Relaxed structures from a DFT study of one Ne atom in organosilicate glass (SiCOH) with two methyl groups to three Si (modelled as Si27C18O45H54)

They can include metastable forms, forms that only their symmetry keeps from distorting, and reference structures, such as a clean host or a free molecule. Many lattices were held, and may come from another functional. Learned potentials proposed many of the starting structures, and made any amorphous part.

A cell of the film with one added Ne (18 C, 54 H, 1 Ne, 45 O and 27 Si atoms), relaxed in r2SCAN+rVV10:
145
Lattice="12.2926 -0.1886 -0.4651 -0.1906 12.2777 -0.1508 -0.4662 -0.141 12.1896" pbc="T T T"
Si 6.279 10.107 -0.365
O 11.026 10.48 -0.25
C 3.111 7.043 -0.17
O 5.17 8.956 -0.169
Si 2.149 11.346 -0.053
O 10.46 2.597 -0.026
Si 5.005 0.541 0.062
H 8.966 5.235 0.062
H 2.116 6.801 0.213
O 0.788 2.472 0.302
H 10.711 5.319 0.299
H 3.816 6.32 0.255
Si 3.631 8.74 0.294
H 8.743 12.095 0.297
O 3.531 0.076 0.545
O 5.455 3.675 0.616
C 9.748 5.593 0.74
Si 11.779 2.09 0.785
O 7.948 2.715 0.777
Si 9.591 7.399 0.939
Si 11.825 11.226 0.933
O 7.141 10.24 1.002
O 11.621 0.505 1.107
O 1.125 11.217 1.186
O 5.83 1.177 1.313
Si 6.47 2.685 1.423
O 8.092 7.804 1.453
H 9.638 5.053 1.683
O 3.488 9.011 1.881
O 10.659 8.027 2.022
Si 7.642 9.206 2.145
H 12.115 4.089 2.188
C 11.98 3.016 2.361
O 11.443 10.567 2.356
H 1.889 6.469 2.806
H 0.757 7.833 2.817
H 7.413 0.118 2.924
O 8.956 9.82 2.883
H 2.554 0.473 3.004
H 11.1 2.886 3.002
O 6.57 3.134 2.96
Si 10.527 9.37 2.959
H 3.53 3.409 3.083
O 6.468 8.983 3.209
C 1.618 7.394 3.329
H 0.562 2.836 3.373
Si 3.069 8.52 3.372
H 4.133 5.022 3.514
H 8.969 4.508 3.756
C 4.01 3.995 3.876
C 7.639 0.2 3.99
O 4.322 7.682 3.994
C 2.329 0.372 4.068
H 8.267 1.086 4.14
H 8.033 11.601 4.13
H 1.263 0.146 4.176
Si 5.649 3.28 4.311
H 1.303 7.113 4.339
O 2.768 9.844 4.262
H 9.702 5.971 4.437
O 6.727 6.644 4.372
Si 5.868 8.022 4.376
O 4.759 11.575 4.37
H 2.534 1.33 4.559
H 3.336 4.019 4.738
C 9.094 5.092 4.675
C 11.065 9.057 4.681
Si 3.175 11.356 4.71
Si 6.121 0.318 5.013
O 5.485 1.821 4.997
H 10.594 8.16 5.09
H -0.14 9.12 5.191
O 6.48 4.216 5.345
Si 7.431 5.536 5.33
H 10.796 9.903 5.321
H 9.649 4.475 5.388
C 5.922 8.857 6.001
H 5.3 9.754 5.97
H 6.936 9.16 6.272
O 2.979 11.468 6.319
O 6.526 -0.042 6.546
H 8.415 2.183 6.648
H 4.442 5.237 6.689
O 7.517 6.13 6.832
H 5.549 8.206 6.797
H 11.934 0.398 7.249
H 3.529 3.882 7.378
Ne 10.351 8.312 7.501
C 4.035 4.824 7.615
C 8.84 2.249 7.655
H 9.456 3.153 7.705
H 3.204 8.686 7.712
H 9.495 1.384 7.803
H 1.555 9.288 7.929
Si 3.182 11.127 7.888
Si 6.217 11.831 7.945
H 3.285 5.524 8.001
H -0.456 11.184 8.116
C 2.595 9.419 8.251
O 7.321 10.691 8.278
O 4.749 11.266 8.29
O 6.388 3.393 8.443
Si 7.569 6.478 8.418
H 9.934 5.834 8.458
C -0.302 -0.05 8.603
O 7.572 8.091 8.572
H 11.065 -0.12 8.711
O 2.55 -0.034 8.887
Si 7.479 2.288 8.898
Si 5.345 4.555 8.877
O 6.738 0.845 9.006
O 6.206 5.92 9.121
C 9.094 5.756 9.156
H 2.651 9.198 9.321
Si 7.71 9.512 9.306
H 8.96 4.703 9.415
Si 1.168 0.351 9.635
H 11.507 7.516 9.596
H 11.424 3.985 9.849
H 0.635 4.934 9.754
O 9.252 9.736 9.754
O 1.213 1.93 10.017
H 0.012 9.293 10.039
H 9.365 6.279 10.077
O 4.63 4.125 10.269
O 8.045 2.675 10.383
C 0.141 4.475 10.616
O 6.746 9.554 10.594
C -0.544 8.587 10.661
H 2.64 6.756 10.935
Si 10.226 9.135 10.908
O 0.871 11.768 10.864
H 9.187 -0.196 11.027
O 4.399 1.594 11.149
H 7.436 -0.102 11.207
Si 1.075 3.012 11.225
H 0.039 5.241 11.392
Si 4.137 3.183 11.46
H 0.127 8.269 11.466
O 5.116 11.396 11.501
C 8.383 0.176 11.669
O 2.566 3.435 11.729
O 9.388 7.984 11.696
O 2.278 9.754 11.744
Si 8.474 1.993 11.803

A cell of the film with one added Ne (18 C, 54 H, 1 Ne, 45 O and 27 Si atoms), relaxed in r2SCAN+rVV10:
145
Lattice="12.2926 -0.1886 -0.4651 -0.1906 12.2777 -0.1508 -0.4662 -0.141 12.1896" pbc="T T T"
Si 6.269 10.08 -0.367
C 3.092 7.025 -0.173
O 11.072 10.435 -0.245
O 5.155 8.938 -0.145
O 10.485 2.559 -0.022
H 8.979 5.212 0.035
Si 2.156 11.331 -0.024
Si 5.015 0.519 0.06
H 2.087 6.792 0.192
H 10.718 5.265 0.318
H 3.78 6.289 0.257
Si 3.616 8.713 0.313
H 8.76 12.073 0.304
O 0.814 2.433 0.353
O 3.55 0.051 0.564
O 5.487 3.654 0.611
C 9.75 5.557 0.733
Si 11.787 2.045 0.813
O 7.976 2.688 0.788
Si 9.618 7.365 0.925
O 7.146 10.222 0.99
Si 11.84 11.186 0.956
O 11.613 0.46 1.13
O 1.145 11.211 1.226
O 5.854 1.153 1.302
Si 6.495 2.66 1.422
O 8.112 7.791 1.403
H 9.604 5.021 1.673
O 3.47 8.965 1.902
O 10.661 7.977 2.042
Si 7.653 9.177 2.12
H 12.078 4.04 2.231
C 11.955 2.965 2.396
O 11.456 10.509 2.371
H 1.916 6.413 2.838
H 7.358 0.134 2.909
H 0.756 7.753 2.891
O 8.961 9.786 2.873
H 11.067 2.821 3.021
O 6.585 3.102 2.961
Si 10.526 9.322 2.975
H 2.533 0.469 3.057
H 3.546 3.406 3.074
O 6.477 8.935 3.177
H 0.532 2.794 3.421
C 1.639 7.327 3.377
Si 3.07 8.48 3.399
H 4.161 5.013 3.513
H 9.006 4.516 3.771
C 4.029 3.985 3.87
C 7.603 0.15 3.974
O 4.338 7.664 4.019
C 2.301 0.341 4.117
H 7.949 11.507 4.058
H 1.236 0.106 4.212
H 8.284 0.989 4.159
Si 5.66 3.255 4.308
O 2.754 9.807 4.28
O 6.741 6.615 4.376
H 1.357 7.027 4.392
Si 5.89 7.999 4.372
O 4.734 11.549 4.398
H 9.722 5.97 4.487
H 2.496 1.288 4.633
H 3.353 4.012 4.73
C 9.115 5.084 4.701
C 11.042 9.017 4.709
Si 3.153 11.318 4.739
Si 6.105 0.292 5.018
O 5.477 1.798 4.993
H 10.379 8.312 5.221
H -0.23 8.811 5.205
O 6.499 4.183 5.344
Si 7.441 5.508 5.34
H 11.033 9.957 5.269
H 9.663 4.456 5.41
C 5.974 8.855 5.984
H 5.352 9.751 5.954
H 6.993 9.158 6.238
Ne 9.269 11.443 6.235
O 2.957 11.415 6.349
O 6.526 -0.053 6.551
H 8.458 2.091 6.666
H 4.497 5.261 6.701
O 7.503 6.099 6.845
H 5.612 8.211 6.791
H 11.932 0.42 7.296
H 3.561 3.909 7.366
C 4.074 4.843 7.619
C 8.866 2.257 7.669
H 9.408 3.208 7.661
H 3.251 8.672 7.75
H 9.586 1.46 7.878
Si 3.183 11.106 7.92
H 3.327 5.546 8.004
H 1.596 9.229 8.03
Si 6.223 11.821 7.952
H -0.462 11.199 8.137
C 2.643 9.389 8.312
O 7.306 10.664 8.284
O 4.75 11.279 8.304
H 9.962 5.839 8.421
Si 7.591 6.453 8.427
O 6.398 3.373 8.458
C -0.304 -0.041 8.64
O 7.6 8.066 8.57
H 11.064 -0.117 8.752
O 2.544 -0.055 8.91
Si 7.5 2.277 8.906
Si 5.365 4.544 8.894
O 6.772 0.829 9.01
C 9.136 5.742 9.134
O 6.244 5.894 9.162
H 11.427 7.703 9.293
Si 7.702 9.488 9.312
H 9.021 4.684 9.382
H 2.746 9.171 9.379
Si 1.172 0.343 9.669
H 0.624 4.922 9.826
O 9.232 9.737 9.782
H 11.423 3.947 9.91
C 11.733 8.441 10.043
H 0.009 9.417 10.008
O 1.229 1.92 10.057
H 9.419 6.257 10.054
O 4.622 4.106 10.27
O 8.066 2.659 10.393
O 6.718 9.503 10.586
C 0.135 4.447 10.683
H 2.637 6.749 10.93
Si 10.25 9.118 10.888
O 0.876 11.759 10.898
H 9.194 -0.229 11.029
H 7.444 -0.128 11.221
O 4.398 1.574 11.151
H 0.117 8.137 11.211
Si 1.087 2.99 11.276
Si 4.147 3.165 11.47
H 0.02 5.205 11.465
O 5.117 11.372 11.49
C 8.395 0.149 11.675
O 9.467 7.934 11.684
Si 8.495 1.966 11.809
O 2.581 3.419 11.769
O 2.262 9.731 11.77

A cell of the film with one added Ne (18 C, 54 H, 1 Ne, 45 O and 27 Si atoms), relaxed in r2SCAN+rVV10:
145
Lattice="12.0639 -0.3809 0.3076 -0.384 12.4813 -0.1706 0.303 -0.1637 11.7878" pbc="T T T"
Si 6.738 0.638 0.334
O 5.472 1.647 0.297
Si 3.965 2.241 0.293
H 10.93 2.496 0.272
C 11.905 2.984 0.34
H 6.686 10.69 0.324
H 4.954 11.07 0.25
H 0.505 2.699 0.596
Si 7.496 5.067 0.639
O 8.874 8.965 0.592
O 11.625 11.812 0.628
C 5.918 11.4 0.651
O 2.928 1.105 0.824
O 2.27 8.043 0.854
O 0.246 9.707 0.885
O 1.24 5.611 0.993
Si 11.799 4.643 1.128
O 8.099 6.487 1.097
O 8.414 3.813 1.157
O 7.824 1.205 1.405
O 3.881 3.432 1.395
O 6.057 4.897 1.355
Si 0.046 11.191 1.501
O 3.749 6.053 1.603
Si 2.26 6.656 1.673
H 5.87 11.322 1.742
Si 8.55 7.89 1.777
Si 4.6 4.741 1.988
Si 8.342 2.524 2.139
O 1.466 11.704 2.094
H 10.878 7.371 2.316
Si 2.592 0.668 2.363
O 11.106 4.597 2.603
O 7.285 8.539 2.599
O 9.844 2.283 2.727
C 9.982 7.629 2.884
O 1.551 1.742 3.015
O 11.011 10.804 2.981
H 4.85 1.328 3.102
H 4.224 12.058 3.102
O 1.831 6.893 3.211
C 4.127 0.553 3.38
O 7.387 2.833 3.423
H 10.204 8.541 3.441
Si 10.565 3.46 3.612
O 4.688 4.587 3.606
H 9.795 6.823 3.599
O 5.721 6.944 3.995
Si 6.629 8.287 4.047
H 8.922 0.031 4.094
H 8.278 10.786 4.19
H 3.899 0.703 4.439
Si 0.686 1.953 4.382
O 3.003 8.967 4.387
O 11.769 2.851 4.476
Si 1.867 7.807 4.53
O 5.625 9.503 4.455
Si 10.634 11.374 4.462
O 9.407 4.06 4.598
C 8.824 11.663 4.552
Si 5.49 5.5 4.678
O 0.414 8.453 4.746
Si 7.857 3.559 4.813
O 11.847 0.253 4.949
O 6.92 4.858 5.049
O 7.807 8.11 5.128
Si 4.249 9.439 5.335
H 2.456 3.117 5.615
O 11.116 10.285 5.559
H 2.978 11.499 5.627
H 8.506 11.85 5.582
C 1.759 2.301 5.837
O 2.276 6.898 5.826
O 4.623 5.659 6.034
H 4.687 11.783 6.008
H 2.339 1.424 6.141
H 6.695 1.89 6.137
Si 11.522 8.829 6.131
C 3.864 11.07 6.106
C 7.649 2.42 6.239
H 8.445 1.674 6.306
O 10.18 7.928 6.302
O 4.421 8.276 6.488
Si 8.581 8.074 6.553
H 1.144 2.605 6.691
Si 3.674 6.824 6.675
H 7.612 2.987 7.174
H 8.331 5.723 7.177
H 3.645 10.941 7.17
O 8.305 9.515 7.26
H 1.198 10.128 7.258
C 0.369 9.426 7.41
C 8.02 6.68 7.605
H 6.93 6.66 7.714
H 0.792 8.483 7.77
H 5.744 11.176 8.151
H 12.053 6.018 8.284
C 3.4 6.453 8.449
H 0.232 -0.014 8.512
H 9.059 2.374 8.531
H 11.797 9.449 8.51
H 10.715 1.762 8.64
H 3.047 5.426 8.58
H 8.467 6.774 8.599
H 5.58 9.461 8.556
Si 7.916 10.198 8.673
O 8.679 11.645 8.706
C 6.096 10.389 8.824
H 2.668 7.127 8.905
H 10.958 4.821 8.975
H 0.625 5.119 9.019
H 4.341 6.553 9.003
C 9.791 1.929 9.205
C 11.849 5.425 9.181
H 1.261 12.079 9.338
C 0.673 0.098 9.509
H 0.853 1.163 9.689
H 3.754 1.83 9.689
H 2.126 10.161 9.746
H 5.808 10.667 9.84
O 8.454 9.258 9.895
Si 9.185 0.371 9.968
H 10.005 2.654 9.998
H 4.559 3.372 10.023
H 8.601 4.917 10.107
H 6.951 5.538 10.211
H 7.252 3.79 10.327
C 3.814 2.662 10.398
H 2.844 3.168 10.418
O 10.276 7.422 10.411
H 3.583 9.429 10.425
O 7.721 0.569 10.644
C 7.635 4.78 10.602
Si 11.569 6.465 10.674
O 0.791 7.785 10.693
C 2.638 9.918 10.682
O 10.865 9.975 10.674
H 0.544 3.302 10.804
Si 9.694 8.868 10.854
Si 11.232 11.542 10.954
O 10.227 -0.09 11.139
H 2.868 10.853 11.205
Ne 5.886 7.888 11.538
Si 1.607 8.775 11.694
O 11.267 5.518 11.97

A cell of the film with one added Ne (18 C, 54 H, 1 Ne, 45 O and 27 Si atoms), relaxed in r2SCAN+rVV10:
145
Lattice="12.0639 -0.3809 0.3076 -0.384 12.4813 -0.1706 0.303 -0.1637 11.7878" pbc="T T T"
Si 1.292 8.934 -0.079
O 5.462 1.659 0.242
H 4.905 11.092 0.184
Si 6.718 0.638 0.293
Si 3.955 2.252 0.284
H 10.911 2.487 0.273
C 11.883 2.982 0.341
H 6.63 10.683 0.251
H 0.488 2.7 0.595
O 8.888 8.951 0.61
C 5.873 11.4 0.589
Si 7.48 5.068 0.655
O 11.602 11.813 0.654
O 2.931 1.1 0.811
O 2.249 8.035 0.874
O 0.235 9.709 0.895
O 1.2 5.61 1.021
Si 11.764 4.638 1.133
O 8.111 6.472 1.126
O 8.377 3.793 1.154
O 7.785 1.186 1.393
O 3.889 3.416 1.415
O 6.042 4.916 1.376
Si 0.042 11.19 1.518
O 3.716 6.035 1.61
Si 2.232 6.648 1.692
H 5.825 11.311 1.678
Si 8.572 7.876 1.798
Si 4.585 4.739 2.005
Si 8.308 2.5 2.131
O 1.47 11.704 2.091
H 10.905 7.354 2.321
Si 2.601 0.665 2.353
O 11.049 4.583 2.598
O 7.315 8.529 2.627
O 9.81 2.253 2.715
C 10.013 7.616 2.895
O 1.568 1.746 3.006
O 11.026 10.793 3.015
H 4.867 1.313 3.082
H 4.229 12.046 3.093
O 1.817 6.889 3.233
C 4.138 0.546 3.365
O 7.352 2.806 3.416
H 10.24 8.53 3.444
Si 10.531 3.43 3.601
O 4.669 4.598 3.624
H 9.829 6.814 3.615
O 5.74 6.941 4.019
H 8.946 0.057 4.126
Si 6.663 8.274 4.076
H 8.299 10.809 4.204
H 3.914 0.702 4.423
Si 0.7 1.962 4.369
O 11.754 2.829 4.44
O 3.063 8.946 4.368
Si 1.893 7.823 4.537
O 5.674 9.5 4.493
Si 10.653 11.383 4.49
O 9.378 4.006 4.606
C 8.845 11.682 4.576
Si 5.486 5.498 4.695
Si 7.823 3.518 4.814
O 0.466 8.523 4.752
O 11.888 0.25 4.963
O 6.904 4.827 5.061
O 7.843 8.08 5.151
Si 4.281 9.437 5.343
H 2.455 3.181 5.57
O 11.121 10.307 5.605
H 2.97 11.476 5.612
H 8.524 11.858 5.608
C 1.769 2.362 5.814
Ne 11.67 5.358 5.819
O 2.284 6.921 5.843
H 4.675 11.801 5.971
H 2.362 1.501 6.139
H 6.643 1.847 6.12
O 4.624 5.668 6.053
C 3.867 11.073 6.09
C 7.597 2.374 6.234
Si 11.555 8.851 6.152
H 8.39 1.625 6.306
O 10.231 7.922 6.302
O 4.432 8.285 6.512
Si 8.633 8.045 6.567
H 1.152 2.68 6.661
Si 3.68 6.837 6.695
H 7.552 2.937 7.171
H 8.441 5.685 7.158
H 3.662 10.961 7.159
O 8.348 9.477 7.287
H 1.213 10.147 7.305
C 0.394 9.43 7.438
C 8.104 6.626 7.603
H 7.016 6.575 7.714
H 0.827 8.485 7.779
H 0.036 6.418 7.996
H 5.808 11.186 8.054
H 0.248 -0.017 8.538
H 9.075 2.36 8.496
C 3.397 6.46 8.466
H 11.812 9.428 8.544
H 5.588 9.491 8.512
H 10.733 1.754 8.623
H 3.034 5.435 8.588
H 8.552 6.716 8.597
Si 7.934 10.191 8.676
O 8.709 11.633 8.707
C 6.115 10.416 8.768
H 10.953 4.857 8.936
H 2.667 7.136 8.922
H 0.605 5.106 9.035
H 4.336 6.548 9.025
C 9.805 1.924 9.179
C 11.851 5.435 9.181
H 1.27 12.07 9.372
C 0.684 0.094 9.537
H 0.867 1.159 9.717
H 3.709 1.898 9.682
H 2.128 10.133 9.751
H 5.796 10.738 9.761
O 8.435 9.265 9.926
Si 9.199 0.372 9.956
H 10.012 2.658 9.966
H 4.511 3.434 10.045
H 8.589 4.921 10.129
H 6.958 5.589 10.232
H 7.208 3.83 10.328
C 3.775 2.712 10.412
O 10.269 7.428 10.406
H 2.803 3.213 10.458
H 3.585 9.424 10.456
O 7.728 0.577 10.617
C 7.617 4.805 10.617
Si 11.556 6.466 10.678
O 0.778 7.782 10.707
C 2.632 9.908 10.696
O 10.854 9.981 10.686
H 0.519 3.303 10.805
Si 9.688 8.87 10.867
Si 11.227 11.546 10.973
O 10.23 -0.073 11.142
H 2.848 10.851 11.21
O 11.243 5.514 11.967

A cell of the film with one added Ne (18 C, 54 H, 1 Ne, 45 O and 27 Si atoms), relaxed in r2SCAN+rVV10:
145
Lattice="12.0639 -0.3809 0.3076 -0.384 12.4813 -0.1706 0.303 -0.1637 11.7878" pbc="T T T"
O 5.451 1.694 0.148
H 6.666 10.746 0.144
H 4.94 11.149 0.076
Si 6.733 0.706 0.222
H 10.833 2.496 0.245
Si 3.947 2.279 0.279
C 11.815 2.967 0.321
C 5.906 11.457 0.486
H 0.401 2.663 0.571
O 8.897 8.994 0.642
Si 7.484 5.102 0.677
O 11.574 11.818 0.672
O 2.941 1.105 0.79
O 2.187 7.982 0.876
O 0.22 9.706 0.875
O 1.195 5.539 1.014
Si 11.739 4.616 1.132
O 8.086 6.524 1.131
O 8.4 3.85 1.2
O 7.76 1.251 1.36
O 6.045 4.934 1.39
O 3.925 3.387 1.467
Ne 4.749 8.844 1.543
Si 0.039 11.182 1.513
O 3.7 6.006 1.606
H 5.853 11.355 1.575
Si 2.207 6.595 1.69
Si 8.576 7.911 1.821
Si 4.594 4.736 2.026
Si 8.306 2.53 2.139
O 1.478 11.694 2.059
Si 2.614 0.653 2.329
H 10.9 7.336 2.335
O 11.051 4.562 2.61
O 9.803 2.244 2.721
O 7.338 8.573 2.668
C 10.014 7.612 2.91
O 1.587 1.731 2.995
O 11.047 10.774 3.031
H 4.895 1.26 3.051
H 4.225 11.995 3.052
O 1.798 6.832 3.233
C 4.154 0.503 3.332
O 7.355 2.819 3.431
H 10.259 8.516 3.468
Si 10.539 3.407 3.615
O 4.685 4.616 3.645
H 9.813 6.807 3.623
O 5.752 6.958 4.024
Si 6.665 8.297 4.103
H 8.999 0.064 4.165
H 8.322 10.824 4.268
H 3.936 0.655 4.392
Si 0.732 1.942 4.369
O 11.762 2.793 4.444
O 3.053 8.894 4.356
Si 1.889 7.766 4.536
O 5.657 9.508 4.519
Si 10.693 11.358 4.512
O 9.399 3.98 4.636
C 8.891 11.69 4.619
Si 5.513 5.516 4.707
Si 7.832 3.525 4.83
O 0.461 8.456 4.768
O 11.952 0.212 4.983
O 6.939 4.857 5.059
O 7.834 8.098 5.188
Si 4.248 9.421 5.343
H 2.472 3.205 5.543
O 11.146 10.262 5.613
H 2.878 11.427 5.612
H 8.595 11.883 5.655
C 1.813 2.367 5.797
O 2.294 6.864 5.837
H 4.584 11.803 5.92
H 2.435 1.521 6.106
H 6.563 1.928 6.135
O 4.664 5.675 6.075
C 3.8 11.057 6.071
C 7.553 2.387 6.246
Si 11.561 8.802 6.166
H 8.292 1.584 6.299
O 10.229 7.881 6.317
O 4.402 8.284 6.524
Si 8.636 8.039 6.595
H 1.203 2.664 6.657
Si 3.682 6.818 6.705
H 3.627 10.956 7.147
H 7.553 2.937 7.192
H 8.395 5.688 7.224
O 8.399 9.476 7.317
H 1.227 10.092 7.309
C 0.4 9.385 7.451
C 8.067 6.644 7.642
H 6.975 6.615 7.725
H 0.823 8.441 7.805
H 5.838 11.129 7.92
H 11.96 6.038 8.288
H 9.212 2.326 8.356
C 3.388 6.438 8.473
H 5.6 9.489 8.534
H 0.324 -0.037 8.553
H 10.852 1.709 8.596
H 3.035 5.408 8.589
H 8.491 6.746 8.644
H 11.823 9.401 8.551
Si 7.945 10.207 8.684
C 6.123 10.433 8.714
O 8.717 11.648 8.699
H 2.646 7.105 8.923
H 10.879 4.833 8.985
H 0.551 5.129 9
H 4.319 6.534 9.042
C 9.9 1.916 9.096
C 11.772 5.436 9.182
H 1.306 12.033 9.434
C 0.732 0.075 9.564
H 0.93 1.138 9.741
H 3.589 2.05 9.696
H 2.212 10.076 9.746
H 5.776 10.85 9.662
Si 9.239 0.41 9.915
H 10.078 2.685 9.856
O 8.412 9.302 9.963
H 4.461 3.539 10.093
H 8.599 4.916 10.15
H 6.963 5.576 10.238
H 7.224 3.821 10.373
O 10.233 7.442 10.437
C 3.714 2.826 10.459
H 3.628 9.376 10.541
O 7.776 0.687 10.566
H 2.765 3.359 10.573
C 7.627 4.805 10.641
Si 11.52 6.471 10.685
O 0.753 7.784 10.681
C 2.664 9.864 10.72
O 10.845 9.996 10.683
H 0.457 3.288 10.787
Si 9.673 8.895 10.891
Si 11.232 11.556 10.975
O 10.248 -0.042 11.117
H 2.855 10.815 11.23
Si 1.576 8.747 11.702
O 11.235 5.525 11.986

A cell of the film with one added Ne (18 C, 54 H, 1 Ne, 45 O and 27 Si atoms), relaxed in r2SCAN+rVV10:
145
Lattice="12.0639 -0.3809 0.3076 -0.384 12.4813 -0.1706 0.303 -0.1637 11.7878" pbc="T T T"
H 4.921 11.092 0.215
Si 6.728 0.641 0.329
O 5.469 1.659 0.286
Si 3.961 2.254 0.303
H 10.928 2.485 0.273
C 11.902 2.977 0.326
H 6.647 10.689 0.301
H 0.511 2.697 0.577
Si 7.484 5.069 0.646
O 8.874 8.966 0.612
C 5.885 11.405 0.629
O 11.637 11.816 0.643
O 2.929 1.115 0.839
O 2.272 8.028 0.843
O 0.265 9.71 0.893
O 1.247 5.595 0.977
O 8.393 3.798 1.136
Si 11.801 4.638 1.109
O 8.118 6.476 1.1
O 7.807 1.194 1.416
O 3.888 3.439 1.412
O 6.058 4.916 1.389
Si 0.06 11.192 1.513
O 3.741 6.054 1.65
Si 2.248 6.648 1.674
H 5.825 11.317 1.718
Si 8.564 7.878 1.79
Si 4.601 4.744 2.02
Si 8.329 2.52 2.134
O 1.475 11.712 2.113
H 10.896 7.358 2.318
Si 2.59 0.683 2.379
O 11.103 4.598 2.581
O 7.299 8.507 2.623
O 9.833 2.287 2.722
C 10.003 7.621 2.888
O 1.538 1.751 3.023
O 11.023 10.791 2.991
H 4.84 1.368 3.118
H 4.23 12.097 3.13
O 1.779 6.895 3.199
C 4.124 0.589 3.4
O 7.374 2.842 3.413
H 10.227 8.537 3.436
Si 10.554 3.473 3.597
O 4.691 4.57 3.636
H 9.818 6.821 3.611
O 5.781 6.894 4.048
H 8.9 0.001 4.061
Si 6.661 8.254 4.08
H 8.284 10.749 4.135
Si 0.66 1.961 4.381
O 3.035 8.927 4.359
H 3.895 0.743 4.458
O 11.752 2.866 4.471
Si 1.862 7.806 4.519
O 5.647 9.462 4.484
Si 10.619 11.374 4.46
C 8.804 11.633 4.518
O 9.393 4.086 4.571
Si 5.493 5.46 4.727
O 0.437 8.505 4.746
Si 7.868 3.522 4.82
O 11.809 0.268 4.939
O 6.886 4.766 5.148
O 7.85 8.109 5.153
Si 4.254 9.412 5.334
H 8.459 11.805 5.542
H 2.42 3.119 5.628
O 11.104 10.306 5.578
H 2.962 11.465 5.6
C 1.722 2.303 5.845
O 2.253 6.89 5.815
H 6.934 1.631 6.038
H 4.671 11.775 5.951
H 2.301 1.426 6.149
O 4.596 5.647 6.059
Si 11.542 8.857 6.144
C 3.858 11.055 6.076
C 7.782 2.306 6.195
H 8.686 1.696 6.268
O 10.221 7.928 6.326
O 4.392 8.264 6.507
Si 8.622 8.074 6.578
H 1.105 2.605 6.699
Si 3.64 6.814 6.684
Ne 4.722 2.724 7.129
H 7.625 2.819 7.148
H 3.656 10.948 7.146
H 8.371 5.721 7.188
O 8.351 9.515 7.285
H 1.207 10.182 7.276
C 0.395 9.458 7.419
C 8.059 6.675 7.624
H 6.969 6.654 7.731
H 0.84 8.519 7.762
H 5.804 11.212 8.074
H 12.036 6.056 8.268
H 0.225 -0.006 8.529
C 3.348 6.438 8.454
H 5.595 9.51 8.511
H 11.816 9.454 8.527
H 9.067 2.402 8.565
H 2.994 5.409 8.575
H 8.505 6.762 8.618
H 10.727 1.799 8.673
Si 7.939 10.219 8.681
O 8.711 11.661 8.72
C 6.117 10.435 8.777
H 10.924 4.868 8.946
H 2.612 7.107 8.91
H 0.589 5.133 8.986
H 4.285 6.533 9.015
C 9.8 1.954 9.236
C 11.825 5.455 9.158
H 1.259 12.072 9.343
C 0.676 0.099 9.523
H 0.866 1.163 9.704
H 3.711 1.857 9.707
H 2.136 10.149 9.74
H 5.799 10.741 9.776
O 8.442 9.284 9.923
Si 9.2 0.387 9.985
H 10.007 2.672 10.037
H 4.537 3.389 10.032
H 8.557 4.914 10.106
H 6.925 5.578 10.233
H 7.183 3.82 10.334
C 3.791 2.685 10.418
O 10.266 7.437 10.419
H 3.596 9.435 10.434
H 2.827 3.202 10.455
O 7.728 0.575 10.648
C 7.593 4.798 10.611
Si 11.561 6.479 10.665
O 0.784 7.797 10.687
C 2.645 9.917 10.681
O 10.861 9.985 10.695
H 0.527 3.291 10.784
Si 9.687 8.881 10.872
Si 11.237 11.55 10.974
O 10.237 -0.072 11.162
H 2.862 10.857 11.2
Si 1.612 8.774 11.692
O 11.274 5.516 11.951
